Relaxed structures from a DFT study of these cases:
- a Si dangling bond (backed by two Si and one O) with P in place of the Si near the interface of SiO2 on Si(001)
- a Si dangling bond (backed by two Si and one O) near the interface of SiO2 on Si(001)

They can include metastable forms and reference structures, such as a clean host or a free molecule. Learned potentials proposed many of the starting structures, and made any amorphous part.

A periodic cell (H5O86PSi165, charge -2), relaxed in r2SCAN:
257
Lattice="12.1738 0 0 0 12.1738 0 -0.3008 0.1299 29.8115" pbc="T T T"
O 5.972 6.069 0.086
Si 9.355 11.25 0.118
O 3.804 1.391 0.188
Si 2.452 8.947 0.412
Si 2.256 0.924 0.549
O 10.412 10.087 0.474
Si 4.485 5.557 0.644
Si 11.727 7.677 0.63
Si 7.11 10.571 0.635
Si 5.278 1.92 0.699
Si 11.903 3.902 0.735
Si 7.454 6.614 0.683
Si 9.553 3.285 0.888
O 9.885 0.315 0.995
Si 2.317 10.982 1.683
Si 3.516 7.342 1.827
Si 6.106 0.084 1.93
Si 7.197 8.591 1.932
Si 10.907 9.428 1.925
Si 1.118 2.434 1.955
Si 8.412 4.963 2.041
Si 12.102 5.866 1.976
Si 4.818 3.737 2.068
Si 9.659 1.399 2.212
Si 4.165 11.559 3.15
Si 5.322 8.008 3.243
Si 0.509 10.415 3.164
Si 2.919 3.136 3.317
Si 1.758 6.641 3.256
Si 9.036 9.091 3.329
Si 7.806 0.689 3.432
Si 11.577 1.785 3.449
Si 6.639 4.286 3.414
Si 10.251 5.551 3.387
Si 1.123 8.548 4.545
Si 3.545 1.22 4.571
Si 4.75 9.801 4.638
Si 10.882 3.677 4.698
Si 2.364 4.917 4.724
Si 5.992 6.181 4.651
Si 8.437 10.961 4.672
Si 12.124 12.11 4.724
Si 7.205 2.481 4.793
Si 9.65 7.341 4.759
Si 1.779 0.609 6.025
Si 5.335 1.83 6.032
Si 4.2 5.527 6.045
Si 11.522 7.969 6.023
Si 2.93 9.15 5.984
Si 6.592 10.364 6.021
Si 9.065 3.071 6.083
Si 0.527 4.303 6.058
Si 7.802 6.73 6.068
Si 10.26 11.555 6.052
Si 9.669 1.227 7.403
Si 1.149 2.452 7.379
Si 4.778 3.676 7.383
Si 8.432 4.899 7.419
Si -0.07 6.136 7.395
Si 3.569 7.35 7.383
Si 7.205 8.557 7.412
Si 10.879 9.753 7.425
Si 2.361 10.964 7.381
Si 5.991 12.192 7.384
Si 7.825 0.635 8.745
Si 11.496 1.855 8.752
Si 2.963 3.072 8.752
Si 6.601 4.269 8.763
Si 10.274 5.514 8.754
Si 1.754 6.719 8.755
Si 5.391 7.932 8.772
Si 9.041 9.14 8.779
Si 0.535 10.39 8.762
Si 4.173 11.572 8.752
Si -0.068 0.05 10.126
Si 3.572 1.243 10.113
Si 7.234 2.456 10.128
Si 10.901 3.691 10.118
Si 2.371 4.892 10.13
Si 5.99 6.09 10.147
Si 9.638 7.297 10.139
Si 1.128 8.543 10.1
Si 4.788 9.762 10.127
Si 8.44 10.993 10.113
Si 1.753 0.658 11.495
Si 5.403 1.839 11.472
Si 9.064 3.101 11.472
Si 0.567 4.258 11.493
Si 4.173 5.489 11.533
Si 7.817 6.674 11.52
Si 11.484 7.908 11.454
Si 2.953 9.132 11.455
Si 6.614 10.393 11.474
Si 10.265 11.62 11.463
Si 9.686 1.296 12.826
Si -0.028 6.095 12.822
Si 7.189 8.546 12.799
Si 10.841 9.749 12.761
Si 2.342 10.96 12.778
Si 1.183 2.463 12.924
Si 4.808 3.634 12.862
Si 8.452 4.862 12.931
Si 3.539 7.341 12.866
Si 6.016 12.215 12.853
Si 9.005 9.188 14.123
Si 0.502 10.309 14.089
Si 4.149 11.549 14.146
Si 7.859 0.739 14.195
Si 10.365 5.502 14.207
Si 5.378 7.978 14.185
Si 11.486 1.87 14.254
Si 3.053 3.002 14.308
Si 6.583 4.22 14.293
Si 1.743 6.689 14.269
Si 9.731 7.401 15.449
Si 11.994 12.082 15.444
Si 5.991 6.162 15.507
Si 8.48 11.065 15.458
Si 3.568 1.089 15.645
Si 2.509 4.888 15.622
Si 1.072 8.552 15.567
Si 4.806 9.794 15.574
Si 10.927 3.701 15.656
Si 7.162 2.388 15.77
Si 7.956 6.589 16.671
Si 1.727 0.086 16.813
Si 2.847 9.376 16.837
Si 6.507 10.932 16.782
P 10.255 11.533 16.831
Si 8.898 3.557 16.907
Si 0.681 4.328 16.94
Si 11.252 8.512 16.865
Si 5.545 1.03 17
Si 4.315 5.577 17.032
O 8.305 5.069 17.18
O 10.717 10.013 17.275
O 2.313 10.828 17.372
O 0.386 5.789 17.611
H 4.81 4.376 17.775
O 7.854 7.614 17.944
O 1.225 0.778 18.207
O 1.045 3.381 18.233
O 3.076 8.444 18.189
O 6.912 10.163 18.199
O 11.349 7.891 18.385
O 9.262 3.122 18.454
Si 4.148 7.312 18.658
Si 11.707 6.391 18.834
Si 7.037 8.678 18.83
Si 1.574 2.097 19.05
O 10.366 5.523 19.032
O 5.542 8.086 18.997
Si 4.61 1.341 19.19
O 3.187 2.167 19.25
Si 9.683 4.181 19.608
O 4.349 12.018 19.822
O 3.711 6.733 20.145
O 5.603 2.148 20.2
O 0.428 6.386 20.167
O 7.836 8.812 20.232
O 0.789 1.986 20.469
O 10.779 3.459 20.523
O 8.405 4.646 20.46
H 2.133 11.018 20.576
O 6.066 5.728 20.802
Si 3.462 11.396 21.048
O 10.58 0.901 21.14
O 7.986 1.478 21.075
H 2.398 8.002 21.113
O 8.722 11.155 21.139
Si 11.537 2.219 21.19
Si 4.701 6.369 21.391
Si 6.538 2.039 21.509
Si 7.263 4.932 21.534
Si 8.116 9.711 21.543
Si 9.104 0.459 21.645
Si 0.535 6.963 21.663
O 4.188 10.098 21.69
O 1.726 8.046 21.8
O 6.718 3.525 22.13
O 11.314 7.673 22.055
O 3.336 0.353 22.207
O 5.07 7.706 22.211
O 3.997 5.251 22.322
O 6.711 9.848 22.323
O 9.179 9.045 22.546
O 5.854 1.083 22.639
O 0.756 5.685 22.634
Si 5.229 9.269 22.593
O 11.774 2.654 22.735
O 7.764 5.849 22.777
Si 4.326 1.14 23.205
O 3.885 2.689 23.168
O 9.951 4.568 23.207
Si 10.384 8.244 23.231
O 9.019 0.554 23.264
Si 3.865 4.238 23.576
Si 10.99 3.514 23.859
Si 8.944 5.652 23.867
O 9.742 7.034 24.107
Si 1.062 5.318 24.17
O 11.283 9.155 24.231
O 4.974 9.437 24.193
O 2.439 4.506 24.276
O 11.29 0.237 24.458
Si 9.84 0.937 24.593
O 4.237 0.456 24.679
O -0.106 4.34 24.738
O 5.031 4.514 24.673
O 10.094 2.524 24.765
O 1.133 6.679 25.02
O 1.689 11.99 24.961
O 4.792 7.055 25.119
O 8.376 5.113 25.269
Si 5.426 8.506 25.447
O 7.053 8.491 25.593
Si 0.213 12.162 25.607
Si 11.17 9.382 25.842
Si 3.08 12.275 25.758
O 9.056 0.434 25.888
Si 4.931 5.623 25.852
O 9.576 9.423 26.094
O -0.256 10.757 26.303
Si 1.114 7.38 26.476
O 2.257 8.525 26.493
O 0.31 1.325 26.557
O 11.859 8.139 26.635
Si 8.059 9.259 26.619
O 2.902 1.394 26.725
Si 7.733 5.075 26.747
O 3.657 5.256 26.75
O 6.266 5.753 26.739
O 3.311 11.002 26.719
O 7.442 10.748 26.8
O 4.812 8.97 26.876
O 7.428 3.553 27.173
Si 8.266 12.09 27.181
Si 3.318 9.478 27.26
Si 1.552 1.927 27.462
O 1.747 3.549 27.603
O 1.372 6.205 27.578
O 7.256 1.037 27.733
Si 2.469 5.008 27.812
O 8.717 5.875 27.756
O 8.151 8.461 28.014
Si 7.265 2.513 28.398
O 9.309 11.72 28.354
Si 8.727 7.149 28.802
O 3.011 9.381 28.841
O 1.262 1.205 28.879
H -0.169 4.263 29.134
O 5.87 2.6 29.224
H 6.036 10.496 29.191
O 8.544 2.798 29.33
O 3.16 5.163 29.263
O 10.263 7.428 29.304
O 0.662 8.453 29.787

A periodic cell (H5O86PSi165, charge -1, net moment 1 μB), relaxed in r2SCAN:
257
Lattice="12.1738 0 0 0 12.1738 0 -0.3008 0.1299 29.8115" pbc="T T T"
O 5.974 6.068 0.096
Si 9.358 11.249 0.113
O 3.809 1.388 0.201
Si 2.459 8.948 0.409
Si 2.26 0.923 0.545
O 10.418 10.089 0.478
Si 4.486 5.554 0.641
Si 11.729 7.677 0.632
Si 7.114 10.567 0.632
Si 5.286 1.919 0.7
Si 11.908 3.905 0.735
Si 7.459 6.615 0.68
Si 9.558 3.284 0.892
O 9.881 0.312 1.001
Si 2.321 10.981 1.683
Si 3.519 7.34 1.827
Si 6.112 0.079 1.928
Si 7.202 8.589 1.934
Si 10.909 9.43 1.925
Si 1.118 2.433 1.953
Si 8.415 4.963 2.04
Si 12.103 5.867 1.981
Si 4.821 3.736 2.07
Si 9.661 1.395 2.216
Si 5.325 8.007 3.244
Si 0.514 10.415 3.166
Si 4.171 11.557 3.151
Si 2.921 3.137 3.318
Si 1.763 6.639 3.259
Si 9.04 9.091 3.332
Si 7.807 0.687 3.434
Si 11.581 1.781 3.45
Si 6.642 4.283 3.413
Si 10.251 5.551 3.389
Si 1.125 8.547 4.546
Si 3.546 1.218 4.569
Si 5.994 6.178 4.649
Si 4.752 9.801 4.636
Si 10.88 3.675 4.698
Si 2.366 4.916 4.725
Si 8.441 10.959 4.673
Si -0.048 12.108 4.726
Si 7.205 2.479 4.792
Si 9.652 7.34 4.762
Si 1.78 0.607 6.024
Si 5.334 1.83 6.029
Si 4.202 5.526 6.045
Si 11.523 7.968 6.024
Si 2.93 9.15 5.982
Si 6.594 10.364 6.019
Si 9.066 3.069 6.083
Si 0.525 4.302 6.055
Si 7.802 6.731 6.066
Si 10.261 11.554 6.052
Si 9.669 1.226 7.404
Si 1.148 2.451 7.378
Si 4.777 3.674 7.386
Si 8.43 4.898 7.419
Si -0.071 6.133 7.396
Si 3.569 7.348 7.385
Si 7.205 8.556 7.413
Si 10.879 9.752 7.425
Si 2.36 10.963 7.384
Si 5.988 12.192 7.385
Si 7.824 0.635 8.743
Si 11.496 1.854 8.751
Si 2.962 3.072 8.752
Si 6.6 4.268 8.764
Si 10.272 5.515 8.753
Si 1.754 6.716 8.756
Si 5.39 7.933 8.774
Si 9.042 9.14 8.778
Si 0.533 10.389 8.763
Si 4.173 11.571 8.755
Si -0.071 0.05 10.125
Si 3.57 1.242 10.111
Si 7.233 2.456 10.125
Si 10.899 3.69 10.116
Si 2.37 4.89 10.13
Si 5.988 6.089 10.144
Si 9.636 7.297 10.138
Si 1.126 8.542 10.098
Si 4.786 9.762 10.126
Si 8.437 10.993 10.11
Si 1.75 0.658 11.494
Si 5.401 1.839 11.47
Si 9.062 3.102 11.472
Si 0.565 4.26 11.493
Si 4.171 5.489 11.533
Si 7.815 6.675 11.519
Si 11.482 7.909 11.454
Si 2.95 9.131 11.453
Si 6.612 10.393 11.473
Si 10.262 11.621 11.461
Si 9.682 1.297 12.826
Si -0.032 6.094 12.822
Si 7.186 8.547 12.799
Si 10.838 9.75 12.758
Si 2.339 10.959 12.777
Si 1.18 2.463 12.923
Si 4.806 3.634 12.865
Si 8.448 4.862 12.93
Si 3.534 7.342 12.866
Si 6.011 12.214 12.854
Si 9.003 9.189 14.119
Si 0.499 10.309 14.084
Si 4.145 11.549 14.145
Si 7.854 0.742 14.192
Si 11.482 1.874 14.248
Si 10.361 5.502 14.204
Si 5.374 7.978 14.183
Si 3.049 3.005 14.307
Si 6.581 4.221 14.294
Si 1.739 6.691 14.267
Si 9.727 7.402 15.444
Si 11.993 12.085 15.438
Si 5.984 6.164 15.507
Si 8.475 11.065 15.453
Si 3.566 1.089 15.642
Si 2.506 4.89 15.622
Si 1.067 8.553 15.565
Si 4.802 9.793 15.571
Si 10.924 3.702 15.656
Si 7.156 2.39 15.77
Si 7.951 6.593 16.669
Si 1.724 0.091 16.813
Si 2.843 9.374 16.836
Si 6.504 10.932 16.781
P 10.255 11.532 16.825
Si 8.894 3.556 16.91
Si 0.678 4.333 16.945
Si 11.248 8.508 16.866
Si 5.538 1.034 17.003
Si 4.311 5.579 17.034
O 8.299 5.07 17.162
O 10.712 10.011 17.26
O 2.31 10.829 17.358
O 0.382 5.797 17.604
H 4.802 4.368 17.761
O 7.853 7.62 17.937
O 1.221 0.783 18.202
O 1.044 3.382 18.228
O 3.072 8.441 18.183
O 6.912 10.165 18.193
O 11.342 7.891 18.383
O 9.254 3.124 18.454
Si 4.147 7.314 18.663
Si 11.704 6.391 18.836
Si 7.037 8.681 18.831
O 10.364 5.519 19.02
O 5.54 8.09 18.985
Si 1.573 2.099 19.052
Si 4.606 1.339 19.198
O 3.186 2.169 19.24
Si 9.682 4.181 19.612
O 4.341 12.016 19.818
O 3.712 6.734 20.145
O 5.604 2.146 20.198
O 0.425 6.386 20.165
O 7.837 8.815 20.229
O 0.789 1.986 20.468
O 10.783 3.459 20.516
O 8.406 4.65 20.46
H 2.13 11.015 20.58
O 6.067 5.731 20.8
O 10.58 0.901 21.136
O 7.987 1.48 21.073
H 2.401 8.002 21.116
O 8.72 11.156 21.135
Si 3.459 11.394 21.052
Si 11.537 2.218 21.191
Si 4.702 6.368 21.395
Si 6.539 2.039 21.511
Si 7.263 4.934 21.536
Si 8.117 9.712 21.544
Si 9.103 0.459 21.644
Si 0.535 6.963 21.664
O 4.19 10.097 21.69
O 1.723 8.048 21.798
O 6.717 3.526 22.127
O 11.313 7.669 22.056
O 3.338 0.355 22.206
O 5.069 7.707 22.212
O 3.999 5.249 22.323
O 6.712 9.846 22.322
O 9.182 9.047 22.542
O 5.855 1.082 22.638
O 0.761 5.683 22.632
Si 5.23 9.269 22.595
O 11.772 2.654 22.734
O 7.763 5.85 22.779
Si 4.328 1.14 23.207
O 3.887 2.689 23.169
O 9.952 4.57 23.205
Si 10.385 8.245 23.231
O 9.02 0.554 23.262
Si 3.866 4.237 23.579
Si 10.99 3.516 23.859
Si 8.946 5.654 23.867
O 9.74 7.037 24.108
Si 1.063 5.317 24.169
O 11.284 9.154 24.232
O 4.977 9.437 24.195
O 2.442 4.507 24.28
O 11.289 0.237 24.46
Si 9.84 0.938 24.591
O 4.239 0.455 24.679
O -0.105 4.34 24.738
O 5.034 4.513 24.675
O 10.093 2.525 24.764
O 1.133 6.678 25.02
O 1.689 11.992 24.962
O 4.795 7.054 25.124
O 8.38 5.113 25.27
Si 5.428 8.506 25.449
O 7.055 8.489 25.598
Si 0.213 12.161 25.607
Si 11.172 9.382 25.842
Si 3.081 12.276 25.758
O 9.053 0.438 25.887
Si 4.935 5.622 25.854
O 9.579 9.425 26.098
O -0.253 10.756 26.305
Si 1.114 7.379 26.475
O 2.257 8.524 26.496
O 0.309 1.323 26.56
O 11.86 8.138 26.639
Si 8.062 9.261 26.619
O 2.904 1.395 26.727
Si 7.737 5.075 26.747
O 6.269 5.749 26.744
O 3.309 11.004 26.723
O 3.662 5.254 26.756
O 7.444 10.748 26.807
O 4.814 8.971 26.878
O 7.439 3.552 27.18
Si 8.268 12.091 27.18
Si 3.319 9.479 27.256
Si 1.552 1.928 27.459
O 1.746 3.549 27.609
O 1.375 6.206 27.581
O 7.261 1.034 27.746
Si 2.47 5.008 27.81
O 8.721 5.874 27.759
O 8.156 8.466 28.019
Si 7.274 2.513 28.401
O 9.314 11.721 28.354
Si 8.731 7.15 28.798
O 3.014 9.382 28.842
O 1.266 1.207 28.881
H -0.166 4.27 29.135
O 5.88 2.605 29.234
H 6.032 10.485 29.195
O 8.552 2.796 29.339
O 3.158 5.161 29.268
O 10.264 7.426 29.314
O 0.666 8.454 29.802

A periodic cell (H5O86PSi165), relaxed in r2SCAN:
257
Lattice="12.1738 0 0 0 12.1738 0 -0.3008 0.1299 29.8115" pbc="T T T"
O 0.974 8.325 0.002
O 5.98 6.068 0.103
Si 9.366 11.249 0.108
O 3.818 1.386 0.213
Si 2.469 8.949 0.404
Si 2.267 0.922 0.54
O 10.426 10.09 0.478
Si 4.49 5.552 0.636
Si 11.734 7.677 0.633
Si 7.122 10.564 0.628
Si 5.296 1.919 0.7
Si 11.915 3.908 0.732
Si 7.467 6.616 0.675
Si 9.567 3.283 0.893
O 9.883 0.306 1.009
Si 2.329 10.981 1.683
Si 3.525 7.339 1.825
Si 6.12 0.076 1.925
Si 7.21 8.588 1.934
Si 10.914 9.432 1.923
Si 1.122 2.432 1.95
Si 8.421 4.964 2.037
Si 12.108 5.868 1.984
Si 4.827 3.735 2.07
Si 9.668 1.393 2.218
Si 4.18 11.557 3.149
Si 5.332 8.007 3.243
Si 0.521 10.415 3.166
Si 2.925 3.138 3.317
Si 1.772 6.639 3.261
Si 9.047 9.091 3.332
Si 7.811 0.686 3.435
Si 11.588 1.78 3.45
Si 6.649 4.282 3.411
Si 10.255 5.552 3.389
Si 1.131 8.547 4.546
Si 3.551 1.218 4.565
Si 5.999 6.176 4.644
Si 4.756 9.801 4.633
Si 10.883 3.675 4.696
Si 2.37 4.915 4.725
Si 8.447 10.959 4.672
Si -0.043 12.108 4.725
Si 7.209 2.479 4.789
Si 9.658 7.341 4.762
Si 1.785 0.607 6.021
Si 5.336 1.832 6.024
Si 4.208 5.526 6.042
Si 11.528 7.968 6.023
Si 2.935 9.152 5.978
Si 6.599 10.366 6.015
Si 9.069 3.069 6.08
Si 0.528 4.302 6.051
Si 7.806 6.733 6.062
Si 10.266 11.554 6.05
Si 9.673 1.226 7.402
Si 1.15 2.452 7.375
Si 4.78 3.674 7.386
Si 8.432 4.898 7.416
Si -0.069 6.132 7.395
Si 3.571 7.348 7.384
Si 7.208 8.556 7.413
Si 10.883 9.753 7.422
Si 2.362 10.964 7.386
Si 5.989 12.192 7.383
Si 7.825 0.636 8.738
Si 11.499 1.855 8.748
Si 2.964 3.073 8.75
Si 6.603 4.269 8.763
Si 10.274 5.517 8.751
Si 1.758 6.716 8.755
Si 5.393 7.936 8.774
Si 9.046 9.142 8.776
Si 0.535 10.39 8.762
Si 4.176 11.571 8.755
Si -0.07 0.051 10.122
Si 3.571 1.242 10.106
Si 7.235 2.456 10.121
Si 10.901 3.689 10.112
Si 2.372 4.889 10.126
Si 5.989 6.09 10.139
Si 9.637 7.298 10.136
Si 1.129 8.542 10.094
Si 4.788 9.763 10.124
Si 8.437 10.995 10.105
Si 2.95 9.132 11.449
Si 1.75 0.658 11.49
Si 5.402 1.84 11.466
Si 9.064 3.103 11.47
Si 0.566 4.262 11.491
Si 4.172 5.49 11.53
Si 7.816 6.677 11.515
Si 11.483 7.912 11.452
Si 6.613 10.394 11.47
Si 10.262 11.624 11.458
Si 9.681 1.298 12.823
Si -0.032 6.095 12.819
Si 7.187 8.548 12.797
Si 10.837 9.753 12.754
Si 2.338 10.959 12.774
Si 1.18 2.464 12.919
Si 4.808 3.635 12.864
Si 8.447 4.862 12.927
Si 3.533 7.344 12.864
Si 6.01 12.214 12.852
Si 9.004 9.19 14.113
Si 0.498 10.311 14.078
Si 4.143 11.549 14.142
Si 7.852 0.745 14.186
Si 11.48 1.878 14.242
Si 10.359 5.503 14.197
Si 5.373 7.979 14.178
Si 3.049 3.008 14.302
Si 6.582 4.223 14.293
Si 1.738 6.692 14.262
Si 9.725 7.402 15.438
Si 8.473 11.066 15.446
Si 11.995 12.088 15.432
Si 5.982 6.166 15.503
Si 3.568 1.089 15.637
Si 2.505 4.891 15.619
Si 1.065 8.555 15.561
Si 4.802 9.793 15.566
Si 10.923 3.705 15.654
Si 7.153 2.392 15.767
Si 7.949 6.598 16.666
Si 1.724 0.096 16.811
Si 2.842 9.372 16.833
Si 6.503 10.933 16.779
P 10.256 11.532 16.819
Si 8.893 3.557 16.911
Si 0.678 4.338 16.945
Si 11.246 8.504 16.865
Si 5.535 1.037 17.002
Si 4.309 5.579 17.032
O 8.297 5.071 17.143
O 10.708 10.009 17.243
O 2.31 10.831 17.342
O 0.382 5.805 17.594
H 4.798 4.358 17.74
O 7.856 7.627 17.928
O 1.223 0.787 18.196
O 1.042 3.381 18.22
O 3.071 8.437 18.175
O 6.913 10.167 18.185
O 11.338 7.891 18.378
O 9.248 3.126 18.451
Si 4.147 7.314 18.665
Si 11.704 6.391 18.835
Si 7.039 8.683 18.83
O 10.366 5.513 19.004
O 5.541 8.092 18.969
Si 1.574 2.102 19.051
Si 4.605 1.34 19.203
O 3.188 2.175 19.228
Si 9.684 4.181 19.612
O 4.334 12.016 19.81
O 3.716 6.733 20.142
O 5.609 2.144 20.193
O 0.427 6.384 20.16
O 7.836 8.818 20.226
O 0.792 1.987 20.465
O 10.789 3.457 20.507
O 8.41 4.657 20.456
H 2.131 11.013 20.583
O 6.071 5.735 20.796
O 10.583 0.901 21.13
O 7.991 1.481 21.068
H 2.405 8.003 21.116
O 8.722 11.157 21.131
Si 3.46 11.394 21.054
Si 11.539 2.218 21.19
Si 4.706 6.368 21.396
Si 6.544 2.039 21.509
Si 7.266 4.937 21.534
Si 8.121 9.714 21.544
Si 9.107 0.459 21.642
Si 0.538 6.96 21.663
O 4.198 10.101 21.688
O 1.723 8.047 21.794
O 6.72 3.527 22.121
O 11.315 7.663 22.052
O 3.342 0.359 22.202
O 5.07 7.709 22.208
O 4.004 5.249 22.323
O 6.717 9.845 22.323
O 9.189 9.046 22.536
O 5.858 1.081 22.633
O 0.77 5.681 22.628
Si 5.235 9.27 22.596
O 11.774 2.655 22.731
O 7.765 5.85 22.778
Si 4.332 1.142 23.205
O 3.893 2.69 23.167
O 9.957 4.572 23.201
Si 10.39 8.243 23.229
O 9.024 0.556 23.259
Si 3.872 4.237 23.58
Si 10.993 3.518 23.857
Si 8.95 5.655 23.864
O 9.742 7.038 24.107
Si 1.069 5.316 24.167
O 11.29 9.152 24.229
O 4.982 9.436 24.197
O 2.449 4.509 24.282
O 11.29 0.238 24.461
Si 9.842 0.941 24.589
O 4.242 0.455 24.677
O -0.1 4.34 24.735
O 5.04 4.513 24.675
O 10.096 2.527 24.762
O 1.138 6.678 25.018
O 1.693 11.996 24.96
O 4.801 7.053 25.129
O 8.387 5.112 25.269
Si 5.433 8.506 25.45
O 7.061 8.489 25.601
Si 0.216 12.161 25.605
Si 11.178 9.381 25.838
Si 3.084 12.277 25.755
O 9.053 0.443 25.886
Si 4.942 5.619 25.855
O 9.585 9.427 26.098
O -0.247 10.755 26.304
Si 1.118 7.378 26.472
O 2.261 8.524 26.499
O 0.311 1.321 26.563
O 11.864 8.138 26.639
Si 8.069 9.261 26.618
O 2.908 1.396 26.727
Si 7.745 5.073 26.744
O 6.276 5.743 26.748
O 3.312 11.006 26.723
O 3.672 5.25 26.762
O 7.45 10.748 26.814
O 4.819 8.973 26.88
O 7.454 3.55 27.184
Si 8.274 12.092 27.178
Si 3.324 9.481 27.252
Si 1.556 1.928 27.455
O 1.748 3.549 27.615
O 1.381 6.207 27.582
O 7.267 1.031 27.757
Si 2.474 5.007 27.808
O 8.729 5.872 27.761
O 8.167 8.468 28.022
Si 7.284 2.512 28.402
O 9.323 11.726 28.354
Si 8.739 7.15 28.791
O 3.021 9.385 28.842
O 1.273 1.209 28.882
H -0.158 4.277 29.135
O 5.893 2.609 29.243
H 6.032 10.476 29.198
O 8.562 2.792 29.346
O 3.159 5.159 29.272
O 10.269 7.421 29.321
